Relaxed point defects in BeCdSi2As4 (I-4)

Each is one defect in a periodic cell, named by the atoms that it adds and removes. Nearby atoms may have rearranged, and its site needn't be the most stable one. Unless it was free, the lattice is the bulk crystal's, which may come from another functional.

One As vacancy (As23Be6Cd6Si12, charge -3), loosely relaxed in r2SCAN:
47
Lattice="2.7971 -8.3914 -5.4631 2.7971 8.3914 -5.4631 8.3914 -2.7971 5.4631" pbc="T T T"
Cd 5.702 -2.872 -8.147
As 4.074 -1.346 -6.777
As 4.008 4.228 -6.791
As 7.323 -4.356 -6.742
As 9.693 -1.331 -6.71
As 7.138 1.314 -6.743
Be 2.882 -8.347 -5.454
Si 5.725 -5.609 -5.519
Be 2.848 -2.826 -5.506
Si 5.606 -0.053 -5.465
Be 8.431 -2.763 -5.399
Si 11.139 0.066 -5.4
Be 8.414 2.775 -5.441
As 4.209 1.562 -4.41
As 7.031 -7.187 -4.267
As 4.376 -4.077 -4.259
As 9.969 -4.1 -4.297
As 6.888 4.1 -4.32
As 12.515 -1.507 -4.225
As 4.293 7.119 -4.219
As 7.08 -1.316 -4.035
As 9.688 1.412 -4.038
Si 5.709 2.64 -2.932
Cd 2.843 -5.572 -2.771
Cd 8.472 -5.584 -2.799
Si 5.692 -2.759 -2.776
Cd 2.868 0.017 -2.834
Si 5.651 -8.388 -2.743
Si 11.142 -2.76 -2.737
Cd 8.374 5.465 -2.679
As 9.696 -1.353 -1.477
Cd 6.994 0.976 -1.498
As 9.943 -7.094 -1.262
As 6.888 -4.169 -1.285
As 4.324 -1.494 -1.316
As 1.35 1.454 -1.273
As 10.068 4.167 -1.222
Si 2.756 -2.804 -0.122
Si 8.452 -2.815 -0.071
Be 11.066 -0.071 -0.132
Si 8.505 2.697 -0.145
Be 5.615 -0.252 0.032
As 9.76 -4.367 1.202
As 7.102 -1.414 1.325
As 9.818 1.23 1.281
Si 8.364 -5.601 2.665
Si 8.437 -0.036 2.716

One As vacancy (As23Be6Cd6Si12, charge +1), relaxed in r2SCAN:
47
Lattice="2.7971 -8.3914 -5.4631 2.7971 8.3914 -5.4631 8.3914 -2.7971 5.4631" pbc="T T T"
Si 8.389 -0.024 -8.177
Cd 5.685 -2.843 -8.105
As 4.029 4.23 -6.763
As 7.291 -4.382 -6.681
As 4.058 -1.318 -6.727
As 9.676 -1.347 -6.725
As 7.133 1.341 -6.741
Si 5.633 -5.635 -5.497
Be 2.827 -2.799 -5.477
Si 5.624 -0.002 -5.477
Si 5.528 5.552 -5.493
Be 2.824 -8.358 -5.448
Be 8.452 -2.755 -5.398
Si 11.139 0.012 -5.43
As 4.346 -4.053 -4.262
As 9.916 -4.139 -4.305
As 4.273 1.538 -4.272
As 6.953 4.064 -4.263
As 6.938 -7.156 -4.192
As 12.52 -1.508 -4.235
As 4.254 7.095 -4.206
As 9.771 1.5 -4.123
As 7.023 -1.351 -4.038
Cd 2.837 -5.568 -2.777
Cd 8.452 -5.6 -2.768
Si 11.184 -2.787 -2.798
Cd 2.811 0.018 -2.794
Si 5.699 2.71 -2.829
Si 5.658 -2.793 -2.745
Cd 7.868 0.728 -2.273
As 9.776 -1.365 -1.401
As 6.888 -4.16 -1.288
As 4.259 -1.545 -1.31
As 1.292 1.442 -1.28
As 9.988 4.154 -1.29
As 9.908 -7.057 -1.221
Si 8.413 -2.807 -0.081
Be 11.124 -0.021 -0.075
Si 8.524 2.717 -0.12
Be 5.63 -5.604 -0.016
Be 5.309 -0.4 0.265
As 9.747 -4.325 1.203
As 7.11 -1.265 1.199
As 9.774 1.238 1.292
Si 8.402 -5.58 2.672
Cd 5.608 -2.797 2.702
Si 8.381 0.009 2.751

One As vacancy (As23Be6Cd6Si12, charge -1), loosely relaxed in r2SCAN:
47
Lattice="2.7971 -8.3914 -5.4631 2.7971 8.3914 -5.4631 8.3914 -2.7971 5.4631" pbc="T T T"
Si 8.401 -0.02 -8.165
Cd 5.713 -2.88 -8.084
As 4.054 -1.334 -6.772
As 4.019 4.254 -6.767
As 7.333 -4.417 -6.711
As 9.685 -1.348 -6.714
As 7.128 1.332 -6.728
Si 5.67 -5.616 -5.519
Be 2.835 -2.8 -5.492
Si 5.577 -0.03 -5.486
Si 5.538 5.553 -5.475
Be 2.843 -8.362 -5.45
Be 8.428 -2.783 -5.401
Si 11.144 0.022 -5.412
As 4.207 1.542 -4.367
As 4.353 -4.066 -4.258
As 9.946 -4.109 -4.312
As 6.954 -7.155 -4.187
As 12.526 -1.497 -4.213
As 6.9 4.046 -4.24
As 4.261 7.108 -4.186
As 7.01 -1.361 -4.074
As 9.765 1.512 -4.097
Cd 2.836 -5.559 -2.756
Cd 8.482 -5.57 -2.79
Si 5.67 -2.794 -2.754
Si 11.146 -2.759 -2.772
Cd 2.826 0.03 -2.808
Si 5.717 2.527 -2.844
Cd 8.407 5.554 -2.753
Cd 7.767 0.843 -2.244
As 9.724 -1.335 -1.431
As 6.894 -4.168 -1.282
As 4.27 -1.535 -1.309
As 1.305 1.455 -1.269
As 9.914 -7.065 -1.232
As 10.014 4.182 -1.249
Si 8.484 2.663 -0.153
Si 8.427 -2.798 -0.084
Be 11.093 -0.023 -0.078
Be 5.61 -5.589 0.007
Be 5.33 -0.405 0.268
As 9.75 -4.328 1.194
As 7.121 -1.274 1.222
As 9.821 1.269 1.317
Si 8.397 -5.543 2.692
Si 8.425 0.025 2.738

One As vacancy (As23Be6Cd6Si12, charge -2, atomic moments summing to 0.4 μB), loosely relaxed in r2SCAN:
47
Lattice="2.7971 -8.3914 -5.4631 2.7971 8.3914 -5.4631 8.3914 -2.7971 5.4631" pbc="T T T"
Cd 5.705 -2.847 -8.115
As 4.063 -1.329 -6.77
As 7.148 1.321 -6.754
As 4.029 4.232 -6.779
As 7.311 -4.357 -6.716
As 9.702 -1.343 -6.726
Si 5.692 -5.609 -5.522
Be 2.842 -2.812 -5.506
Si 5.604 -0.036 -5.478
Si 5.558 5.559 -5.523
Be 8.435 -2.75 -5.393
Si 11.151 0.041 -5.414
Be 8.419 2.757 -5.439
As 4.193 1.54 -4.387
As 7.01 -7.169 -4.263
As 4.365 -4.069 -4.268
As 9.957 -4.094 -4.291
As 6.897 4.046 -4.27
As 12.537 -1.503 -4.23
As 4.291 7.113 -4.213
As 7.037 -1.336 -4.032
As 9.72 1.418 -4.045
Si 5.654 2.607 -2.877
Cd 2.851 -5.569 -2.771
Cd 8.471 -5.58 -2.799
Si 5.675 -2.794 -2.757
Si 11.156 -2.743 -2.757
Cd 2.838 -0.007 -2.823
Si 5.651 -8.403 -2.744
Cd 8.394 5.502 -2.727
Cd 7.236 0.901 -1.695
As 9.705 -1.348 -1.45
As 9.932 -7.076 -1.258
As 6.897 -4.18 -1.274
As 4.303 -1.52 -1.31
As 1.334 1.454 -1.284
As 10.039 4.163 -1.243
Si 8.438 -2.809 -0.069
Be 11.081 -0.037 -0.11
Si 8.507 2.697 -0.113
Be 5.548 -0.224 0.013
Be 0.072 0.03 -0.005
As 9.743 -4.366 1.194
As 7.096 -1.337 1.263
As 9.832 1.255 1.312
Si 8.376 -5.597 2.677
Si 8.429 -0.009 2.72

One Be vacancy (As24Be5Cd6Si12, charge -2), loosely relaxed in r2SCAN:
47
Lattice="2.7971 -8.3914 -5.4631 2.7971 8.3914 -5.4631 8.3914 -2.7971 5.4631" pbc="T T T"
Cd 5.637 -2.734 -8.289
Cd 5.556 2.718 -8.288
Si 8.401 -0.068 -8.222
As 7.145 -4.214 -6.755
As 4.053 -1.329 -6.751
As 7.13 1.308 -6.758
As 9.696 -1.332 -6.722
As 4.097 4.216 -6.744
Si 5.604 -5.571 -5.527
Be 2.795 -2.781 -5.452
Be 8.425 -2.787 -5.472
Si 5.583 -0.002 -5.49
Be 2.795 2.806 -5.457
Be 8.389 2.765 -5.475
Si 11.197 -0.007 -5.418
Si 5.611 5.556 -5.429
As 12.503 -1.611 -4.307
As 4.297 7.159 -4.333
As 6.913 -7.112 -4.214
As 4.274 -4.068 -4.216
As 9.848 -4.076 -4.211
As 6.919 -1.533 -4.227
As 4.247 1.507 -4.2
As 9.847 1.531 -4.217
As 6.964 4.018 -4.201
Cd 8.388 -5.604 -2.737
Si 5.593 -2.796 -2.729
Si 11.172 -2.749 -2.748
Cd 2.732 0.041 -2.657
Cd 8.382 0 -2.735
Si 5.593 2.786 -2.731
Si 11.145 2.78 -2.69
Cd 8.451 5.514 -2.665
As 6.858 -4.13 -1.251
As 4.323 -1.479 -1.254
As 9.916 -7.044 -1.246
As 9.894 -1.471 -1.232
As 6.826 1.437 -1.248
As 1.212 1.489 -1.159
As 9.999 4.119 -1.145
Si 8.385 2.801 -0.055
Si 8.369 -2.794 0.038
Be 5.574 -0.015 0.029
As 9.703 1.286 1.236
As 9.703 -4.331 1.289
As 7.051 -1.262 1.298
Si 8.436 0.018 2.764

One Be vacancy (As24Be5Cd6Si12, charge -1, atomic moments summing to 0.6 μB), relaxed in r2SCAN:
47
Lattice="2.7971 -8.3914 -5.4631 2.7971 8.3914 -5.4631 8.3914 -2.7971 5.4631" pbc="T T T"
Cd 5.632 -2.742 -8.269
Cd 5.569 2.728 -8.273
As 7.154 -4.221 -6.748
As 4.049 -1.335 -6.746
As 9.685 -1.339 -6.725
As 7.134 1.31 -6.745
As 4.074 4.221 -6.739
Si 5.602 -5.573 -5.535
Be 8.42 -2.786 -5.475
Si 5.58 -0.006 -5.493
Be 2.795 2.8 -5.456
Be 8.39 2.772 -5.482
Si 5.62 5.556 -5.463
Be 2.798 -2.777 -5.448
Si 11.19 -0.001 -5.437
As 12.498 -1.585 -4.289
As 4.287 7.136 -4.329
As 6.924 -7.106 -4.216
As 4.275 -4.069 -4.216
As 9.846 -4.079 -4.214
As 6.922 -1.53 -4.229
As 4.245 1.505 -4.2
As 9.831 1.524 -4.22
As 6.971 4.032 -4.194
Si 5.6 -8.445 -2.781
Si 11.168 -2.754 -2.752
Cd 8.397 -5.604 -2.732
Si 5.601 -2.797 -2.742
Cd 8.375 -0.002 -2.73
Si 5.595 2.785 -2.745
Si 11.143 2.786 -2.721
Cd 8.467 5.516 -2.653
Cd 2.722 0.055 -2.648
As 6.857 -4.135 -1.251
As 4.33 -1.473 -1.262
As 9.931 -7.05 -1.234
As 9.896 -1.46 -1.233
As 6.821 1.437 -1.243
As 1.18 1.473 -1.117
As 10.03 4.113 -1.115
Si 8.383 2.796 -0.059
Si 8.374 -2.795 0.02
Be 5.575 -0.018 0.024
As 9.709 1.285 1.242
As 9.705 -4.32 1.286
As 7.052 -1.272 1.295
Si 8.435 0.008 2.75

One Cd vacancy (As24Be6Cd5Si12, charge -2), relaxed in r2SCAN:
47
Lattice="2.7971 -8.3914 -5.4631 2.7971 8.3914 -5.4631 8.3914 -2.7971 5.4631" pbc="T T T"
Be 5.566 0.081 -10.838
Cd 5.604 -2.778 -8.201
Si 8.347 0.054 -8.15
As 6.937 1.476 -6.913
As 4.241 4.12 -6.926
As 7.126 -4.265 -6.711
As 4.062 -1.346 -6.687
As 9.654 -1.309 -6.711
Be 8.399 -2.787 -5.462
Si 5.651 0.03 -5.534
Be 8.326 2.747 -5.528
Be 2.879 2.831 -5.537
Si 5.529 5.563 -5.531
Si 5.553 -5.544 -5.406
Be 2.84 -2.864 -5.389
Si 11.228 -0.047 -5.402
As 6.91 -7.126 -4.214
As 9.892 -4.043 -4.206
As 6.893 -1.552 -4.221
As 4.277 1.518 -4.233
As 9.853 1.537 -4.239
As 6.91 4.068 -4.241
As 4.279 7.14 -4.221
As 4.109 -4.268 -4.022
As 12.674 -1.331 -4.011
Si 5.534 -2.855 -2.776
Si 11.27 -2.759 -2.75
Cd 8.4 -0.026 -2.766
Cd 8.403 -5.595 -2.744
Cd 2.802 -0.007 -2.745
Si 11.215 2.747 -2.694
Si 5.592 2.801 -2.74
Cd 8.369 5.585 -2.731
As 6.844 -4.133 -1.272
As 4.332 -1.487 -1.262
As 9.943 -1.477 -1.266
As 6.871 1.462 -1.266
As 9.927 -7.063 -1.246
As 1.281 1.469 -1.249
As 9.945 4.148 -1.241
Si 8.395 -2.811 -0.016
Be 5.586 -0.004 0.002
Si 8.404 2.812 -0.008
As 9.75 1.264 1.223
As 9.707 -4.35 1.255
As 7.072 -1.273 1.252
Si 8.412 0.008 2.735

One Si vacancy (As24Be6Cd6Si11, charge -4), loosely relaxed in r2SCAN:
47
Lattice="2.7971 -8.3914 -5.4631 2.7971 8.3914 -5.4631 8.3914 -2.7971 5.4631" pbc="T T T"
Be 5.612 0 -10.867
Cd 5.459 -2.671 -8.091
Cd 5.717 2.674 -8.062
As 7.095 -4.209 -6.727
As 9.67 -1.346 -6.72
As 4.091 4.265 -6.713
As 7.15 1.196 -6.557
As 4.054 -1.202 -6.546
Si 5.598 -5.572 -5.48
Be 2.829 -2.792 -5.519
Be 8.391 2.754 -5.501
Be 8.32 -2.771 -5.387
Si 11.19 -0.052 -5.428
Be 2.798 2.812 -5.387
As 6.754 -1.525 -4.366
As 4.36 1.548 -4.396
As 6.96 -7.136 -4.277
As 4.246 -4.113 -4.179
As 9.818 -4.049 -4.249
As 9.862 1.497 -4.181
As 6.918 4.071 -4.211
As 12.514 -1.562 -4.13
As 4.304 7.142 -4.147
Cd 8.268 -0.139 -2.859
Cd 2.92 0.105 -2.864
Si 5.704 -2.817 -2.79
Si 5.444 2.816 -2.815
Si 5.625 -8.271 -2.665
Cd 8.393 -5.607 -2.748
Si 11.174 -2.91 -2.653
As 6.838 1.496 -1.367
As 4.359 -1.472 -1.327
As 9.9 -1.429 -1.283
As 1.289 1.429 -1.272
As 9.908 -7.092 -1.24
As 6.875 -4.162 -1.22
As 9.932 4.122 -1.238
Be 5.618 0.016 -0.079
Si 2.823 -2.757 -0.005
Si 8.418 -2.797 -0.024
Si 8.325 2.799 -0.027
As 7.068 -1.264 1.23
As 9.737 -4.323 1.261
As 9.696 1.313 1.254
Si 8.414 -5.6 2.745
Cd 5.602 -2.803 2.725
Si 8.399 -0.005 2.737

One Si vacancy (As24Be6Cd6Si11, charge -3, atomic moments summing to 0.6 μB), relaxed in r2SCAN:
47
Lattice="2.7971 -8.3914 -5.4631 2.7971 8.3914 -5.4631 8.3914 -2.7971 5.4631" pbc="T T T"
Be 5.607 -0.001 -10.87
Cd 5.471 -2.652 -8.091
Cd 5.709 2.672 -8.069
As 7.086 -4.205 -6.745
As 9.651 -1.336 -6.734
As 4.094 4.266 -6.724
As 7.154 1.189 -6.556
As 4.025 -1.21 -6.538
Si 5.604 -5.572 -5.479
Be 8.342 -2.779 -5.434
Si 11.188 -0.058 -5.443
Be 2.802 2.829 -5.425
As 4.313 1.531 -4.361
As 6.968 -7.136 -4.287
As 9.801 -4.056 -4.261
As 6.863 -1.534 -4.282
As 4.238 -4.104 -4.194
As 9.87 1.495 -4.188
As 6.912 4.06 -4.22
As 12.511 -1.565 -4.136
As 4.297 7.154 -4.147
Si 5.682 -2.826 -2.784
Cd 8.318 -0.076 -2.795
Cd 2.894 0.083 -2.82
Si 5.45 2.812 -2.815
Si 5.619 -8.253 -2.687
Cd 8.39 -5.61 -2.749
Si 11.177 -2.931 -2.688
As 4.356 -1.487 -1.31
As 9.941 -1.459 -1.272
As 1.273 1.445 -1.258
As 6.834 1.512 -1.349
As 9.903 -7.097 -1.246
As 6.877 -4.161 -1.22
As 9.932 4.118 -1.237
Be 5.591 -5.642 -0.052
Be 11.188 -5.591 -0.069
Be 5.619 0.013 -0.081
Si 2.808 -2.762 0.008
Si 8.415 -2.794 -0.024
Si 8.335 2.8 -0.02
As 7.066 -1.262 1.227
As 9.734 -4.32 1.262
As 9.716 1.323 1.259
Si 8.409 -5.596 2.735
Cd 5.598 -2.807 2.718
Si 8.403 0.001 2.727

One interstitial As atom (As25Be6Cd6Si12, charge +1), loosely relaxed in r2SCAN:
49
Lattice="2.7971 -8.3914 -5.4631 2.7971 8.3914 -5.4631 8.3914 -2.7971 5.4631" pbc="T T T"
Cd 5.686 -2.878 -8.085
Cd 5.576 2.818 -8.149
Si 8.211 -0.015 -8.039
As 4.122 -1.359 -6.699
As 9.649 -1.287 -6.68
As 3.97 4.223 -6.695
As 7.221 -4.309 -6.576
As 7.027 1.354 -6.593
Be 2.823 -2.785 -5.472
Be 2.889 -8.273 -5.426
Si 5.51 -5.474 -5.386
Be 8.449 -2.767 -5.4
Si 5.548 0.001 -5.376
Be 2.802 2.778 -5.407
Be 8.376 2.811 -5.426
Si 5.439 5.542 -5.421
As 9.939 -4.041 -4.202
As 6.887 -1.554 -4.171
As 12.553 -1.495 -4.214
As 9.904 1.563 -4.239
As 6.881 4.102 -4.209
As 4.188 7.124 -4.156
As 4.199 -3.988 -4.147
As 4.259 1.534 -4.121
As 6.581 -7.01 -4.008
Cd 8.617 -0.211 -2.894
Cd 8.433 -5.629 -2.798
Si 5.586 -2.796 -2.67
Si 11.286 -2.806 -2.72
Cd 2.711 0.042 -2.73
Si 5.63 2.819 -2.693
As 7.437 1.728 -1.594
As 9.962 -7.041 -1.275
As 6.869 -4.167 -1.262
As 4.092 -1.609 -1.292
As 10.085 4.367 -1.327
As 10.018 -1.521 -1.224
As 1.328 1.557 -1.199
Si 8.494 -2.914 -0.076
Si 8.443 -8.348 -0.012
Be 4.666 -0.025 0.007
Si 8.654 3.018 -0.029
As 6.582 0.752 0.417
As 9.78 -4.372 1.239
As 9.822 1.317 1.246
As 7.325 -1.394 1.301
Si 8.413 -5.561 2.742
Cd 5.531 -2.711 2.691
Si 8.509 0.057 2.754

One interstitial As atom (As25Be6Cd6Si12, charge +3), loosely relaxed in r2SCAN:
49
Lattice="2.7971 -8.3914 -5.4631 2.7971 8.3914 -5.4631 8.3914 -2.7971 5.4631" pbc="T T T"
Be 5.625 -0.005 -10.884
Cd 5.583 2.791 -8.194
Cd 5.609 -2.799 -8.134
Si 8.361 -0.023 -8.135
As 4.078 -1.318 -6.698
As 9.675 -1.327 -6.706
As 7.119 1.368 -6.714
As 4.074 4.254 -6.711
As 7.181 -4.186 -6.646
Si 5.631 -0.014 -5.475
Be 8.467 -2.76 -5.414
Be 2.795 2.822 -5.444
Si 5.519 5.593 -5.386
Si 5.57 -5.37 -5.33
As 9.904 -4.032 -4.182
As 4.158 -3.936 -4.151
As 6.97 -1.498 -4.224
As 12.534 -1.513 -4.223
As 9.835 1.524 -4.228
As 4.385 1.601 -4.201
As 6.949 4.095 -4.209
As 4.239 7.135 -4.165
As 6.845 -7.043 -4.124
Cd 2.556 -0.042 -3.312
Si 5.608 -2.716 -2.798
Cd 8.499 -5.561 -2.689
Si 11.236 -2.774 -2.711
Cd 8.444 -0.025 -2.73
Si 11.127 2.746 -2.683
Cd 8.391 5.588 -2.692
Si 5.678 2.865 -2.646
As 9.985 -7.141 -1.271
As 6.785 -4.112 -1.321
As 3.944 0.911 -1.3
As 9.951 -1.469 -1.233
As 7.004 1.511 -1.228
As 9.963 4.167 -1.238
As 4.467 -1.505 -1.072
As 1.32 1.551 -1.125
Be 11.182 -5.593 -0.069
Si 8.344 -2.808 -0.092
Si 8.396 -8.393 0
Be 5.585 -5.582 0.002
Be 5.855 0.034 0.117
Si 8.476 2.865 0.057
As 9.524 -4.512 1.094
As 7.139 -1.331 1.314
As 9.79 1.296 1.263
Si 8.483 -0.006 2.688

One interstitial As atom (As25Be6Cd6Si12, charge -1), loosely relaxed in r2SCAN:
49
Lattice="2.7971 -8.3914 -5.4631 2.7971 8.3914 -5.4631 8.3914 -2.7971 5.4631" pbc="T T T"
Cd 5.658 -2.852 -8.061
Si 8.342 -0.014 -8.125
Cd 5.528 2.827 -8.147
As 3.878 4.244 -6.753
As 4.015 -1.342 -6.72
As 9.651 -1.331 -6.69
As 7.046 1.318 -6.699
As 7.231 -4.332 -6.649
Be 8.418 -2.814 -5.466
Si 5.485 0.011 -5.464
Be 8.281 2.823 -5.458
Si 5.41 5.528 -5.494
Si 5.606 -5.548 -5.428
Be 2.927 -8.219 -5.347
As 6.803 -1.634 -4.328
As 9.793 1.546 -4.251
As 4.101 1.584 -4.339
As 4.21 -4.071 -4.179
As 12.468 -1.492 -4.175
As 6.745 4.039 -4.233
As 6.859 -7.12 -4.123
As 9.848 -4.02 -4.12
As 4.212 7.122 -4.148
Cd 8.372 -0.175 -2.916
Cd 2.752 0.016 -2.791
Cd 8.358 -5.577 -2.688
Si 5.512 -2.775 -2.7
Si 11.14 -2.747 -2.665
Si 5.501 2.624 -2.711
Si 11.058 2.859 -2.687
Cd 8.3 5.468 -2.696
As 7.863 2.368 -1.748
As 6.125 0.689 -1.613
As 9.914 -7.051 -1.246
As 6.777 -4.123 -1.239
As 4.14 -1.529 -1.22
As 9.799 -1.458 -1.237
As 1.315 1.527 -1.233
As 10.114 4.388 -1.132
Be 11.034 0.017 -0.055
Si 8.378 -8.355 -0.007
Be 11.149 -5.587 0.027
Si 8.304 -2.808 0.027
Be 5.359 -0.191 0.203
Si 8.67 3.061 0.22
As 9.638 -4.346 1.252
As 7.01 -1.314 1.34
As 9.758 1.276 1.349
Si 8.374 0.013 2.769

One interstitial As atom (As25Be6Cd6Si12, charge -3), loosely relaxed in r2SCAN:
49
Lattice="2.7971 -8.3914 -5.4631 2.7971 8.3914 -5.4631 8.3914 -2.7971 5.4631" pbc="T T T"
Cd 5.489 -2.869 -8.395
As 4.206 4.283 -6.897
As 7.07 -4.191 -6.807
As 9.573 -1.274 -6.797
As 4.092 -1.384 -6.738
As 7.128 1.406 -6.722
Be 3.125 2.644 -5.71
Be 8.205 -2.608 -5.594
Si 5.607 -5.575 -5.549
Si 5.627 0.046 -5.467
Be 8.352 2.861 -5.424
Si 10.914 -0.008 -5.272
As 9.587 -3.815 -4.438
As 6.875 -7.138 -4.306
As 4.215 7.178 -4.277
As 4.344 -4.059 -4.229
As 12.343 -1.647 -4.189
As 6.948 -1.457 -4.195
As 4.34 1.54 -4.232
As 6.926 4.152 -4.196
As 9.661 1.596 -4.078
Cd 8.203 -5.434 -2.96
Cd 2.812 -5.7 -2.932
Si 5.541 -8.32 -2.776
Si 11.035 -2.97 -2.774
Cd 2.815 0.027 -2.765
Si 5.669 -2.809 -2.73
Si 5.623 2.837 -2.701
Si 11.142 2.838 -2.706
As 10.567 -6.326 -2.507
Cd 8.317 0.014 -2.524
As 9.993 -1.52 -1.285
As 4.371 -1.449 -1.3
As 1.252 1.507 -1.322
As 6.893 -4.129 -1.207
As 9.883 4.09 -1.169
As 6.835 1.569 -1.131
As 10.151 -7.633 -0.412
Be 11.127 -11.141 -0.059
Si 2.799 -2.75 -0.051
Be 11.143 -5.613 -0.031
Si 8.432 -2.768 0.009
Be 5.615 0.018 -0.026
Si 8.379 2.787 0.374
As 10.115 1.016 0.833
As 9.706 -4.329 1.234
As 7.108 -1.236 1.227
Si 8.725 0.038 2.389
Cd 5.666 -2.751 2.805

One interstitial As atom (As25Be6Cd6Si12, charge +2, atomic moments summing to 0.6 μB), loosely relaxed in r2SCAN:
49
Lattice="2.7971 -8.3914 -5.4631 2.7971 8.3914 -5.4631 8.3914 -2.7971 5.4631" pbc="T T T"
Cd 5.641 -2.797 -8.15
Si 8.353 -0.03 -8.142
As 7.182 -4.236 -6.667
As 4.079 -1.325 -6.722
As 9.673 -1.321 -6.705
As 7.11 1.358 -6.715
As 4.026 4.224 -6.709
Si 5.614 -0.021 -5.476
Be 8.367 2.808 -5.457
Be 2.812 -8.329 -5.43
Si 5.545 -5.444 -5.43
Be 8.451 -2.774 -5.438
Be 2.785 2.784 -5.416
Si 5.49 5.54 -5.393
As 6.817 -7.059 -4.158
As 4.174 -3.98 -4.207
As 9.928 -4.017 -4.212
As 6.963 -1.515 -4.226
As 12.517 -1.49 -4.211
As 4.361 1.529 -4.188
As 9.834 1.551 -4.217
As 6.905 4.056 -4.186
As 4.24 7.152 -4.205
Cd 2.359 0.225 -3.122
Cd 8.471 -5.537 -2.768
Si 5.602 -2.769 -2.816
Cd 2.792 -5.58 -2.727
Si 11.224 -2.762 -2.708
Cd 8.451 -0.037 -2.745
Si 11.157 2.78 -2.698
Cd 8.362 5.586 -2.717
Si 5.658 2.794 -2.648
As 9.902 -7.043 -1.275
As 6.802 -4.154 -1.33
As 10.01 4.233 -1.264
As 9.931 -1.482 -1.221
As 4.13 0.618 -1.165
As 1.195 1.592 -1.189
As 7.126 1.588 -1.241
As 4.591 -1.719 -0.944
Be 11.18 -5.568 -0.057
Si 8.344 -2.833 -0.071
Si 8.383 -8.363 0.002
Si 8.56 2.923 0.038
Be 6.029 0.148 0.065
As 9.622 -4.435 1.16
As 7.117 -1.306 1.312
As 9.778 1.298 1.277
Si 8.395 0.071 2.723

One interstitial As atom (As25Be6Cd6Si12, charge -2, atomic moments summing to 0.4 μB), relaxed in r2SCAN:
49
Lattice="2.7971 -8.3914 -5.4631 2.7971 8.3914 -5.4631 8.3914 -2.7971 5.4631" pbc="T T T"
Cd 5.527 2.811 -8.152
Cd 5.645 -2.858 -8.054
Si 8.333 -0.012 -8.124
As 3.872 4.243 -6.771
As 4.025 -1.318 -6.721
As 9.646 -1.333 -6.697
As 7.034 1.304 -6.695
As 7.233 -4.331 -6.646
Be 8.416 -2.819 -5.463
Be 8.281 2.806 -5.461
Si 5.414 5.514 -5.504
Si 5.612 -5.547 -5.421
Si 5.47 0.028 -5.39
Be 2.927 -8.231 -5.338
As 6.841 -1.663 -4.343
As 4.041 1.633 -4.338
As 9.8 1.55 -4.254
As 4.213 -4.064 -4.176
As 12.455 -1.508 -4.181
As 6.747 4.019 -4.246
As 4.218 7.107 -4.154
As 6.867 -7.132 -4.125
As 9.792 -3.982 -4.135
Cd 8.366 -0.164 -2.922
Cd 2.753 0.023 -2.786
Cd 8.355 -5.568 -2.692
Si 5.549 -2.783 -2.71
Si 11.115 -2.756 -2.668
Si 5.478 2.63 -2.719
Si 11.06 2.874 -2.7
Cd 8.296 5.446 -2.689
As 7.862 2.405 -1.7
As 6.138 0.701 -1.632
As 9.923 -7.05 -1.26
As 6.778 -4.136 -1.222
As 4.151 -1.539 -1.233
As 9.79 -1.446 -1.241
As 1.315 1.516 -1.208
As 10.13 4.382 -1.144
Be 11.014 0.034 -0.066
Si 8.379 -8.356 -0.017
Be 11.169 -5.578 0.009
Si 8.305 -2.803 0.025
Be 5.363 -0.184 0.183
Si 8.695 3.092 0.287
As 9.656 -4.346 1.238
As 7.003 -1.314 1.344
As 9.784 1.233 1.351
Si 8.393 -0.005 2.769

One interstitial Si atom (As24Be6Cd6Si13, charge +4), loosely relaxed in r2SCAN:
49
Lattice="2.7971 -8.3914 -5.4631 2.7971 8.3914 -5.4631 8.3914 -2.7971 5.4631" pbc="T T T"
Be 5.593 0.009 -10.887
Cd 5.572 -2.592 -8.286
Cd 5.543 2.737 -8.172
Si 8.387 0.002 -8.073
As 7.104 -4.357 -6.722
As 4.069 -1.347 -6.657
As 9.714 -1.314 -6.712
As 7.129 1.371 -6.683
As 4.074 4.258 -6.703
Si 5.344 -5.62 -5.539
Be 8.411 -2.659 -5.48
Si 5.613 0.01 -5.467
Si 11.158 0.019 -5.401
Be 2.855 2.821 -5.43
Be 8.404 2.805 -5.441
Si 8.397 -5.59 -5.17
As 6.779 -7.196 -4.376
As 10.002 -3.992 -4.309
As 4.167 -4.093 -4.21
As 6.882 -1.566 -4.217
As 12.45 -1.587 -4.196
As 4.27 1.491 -4.225
As 9.834 1.567 -4.164
As 6.965 4.11 -4.246
As 4.374 7.202 -4.241
Si 5.627 2.805 -2.873
Si 5.549 -2.838 -2.77
Cd 8.479 -0.153 -2.833
Cd 2.76 -0.014 -2.789
Si 11.207 -2.734 -2.565
Cd 8.377 -5.596 -2.503
As 6.806 -4.097 -1.254
As 4.288 -1.487 -1.346
As 1.161 1.39 -1.338
As 10.028 4.19 -1.295
As 9.93 -7.097 -1.228
As 9.901 -1.428 -1.151
As 6.918 1.565 -1.233
Be 5.564 -0.155 -0.075
Be 11.154 -5.585 0.009
Si 2.82 -2.799 -0.04
Si 8.361 -2.8 0.013
Si 8.642 2.825 -0.018
As 9.693 -4.34 1.214
As 7.024 -1.259 1.227
As 9.802 1.242 1.328
Si 8.441 -5.6 2.739
Cd 5.611 -2.801 2.739
Si 8.334 -0.005 2.705
